Relaxed crystal structures

Ni2Se3 (P-31c), relaxed in r2SCAN+rVV10:
{"group": "P-31c", "cell": {"a": 6.196, "c": 10.344}, "sites": [["Ni", "2b", 0, 0, 0], ["Ni", "2c", "1/3", "2/3", 0.25], ["Ni", "4f", "1/3", "2/3", 0.5069], ["Se", "12i", 0.0017, 0.3325, 0.1214]]}

Pd2Se3 (Pbcn), relaxed in r2SCAN+rVV10:
{"group": "Pbcn", "cell": {"a": 8.999, "b": 6.531, "c": 6.633}, "sites": [["Pd", "8d", 0.1051, 0.2461, 0.0344], ["Se", "4c", 0, 0.546, 0.25], ["Se", "8d", 0.155, 0.1074, 0.3914]]}
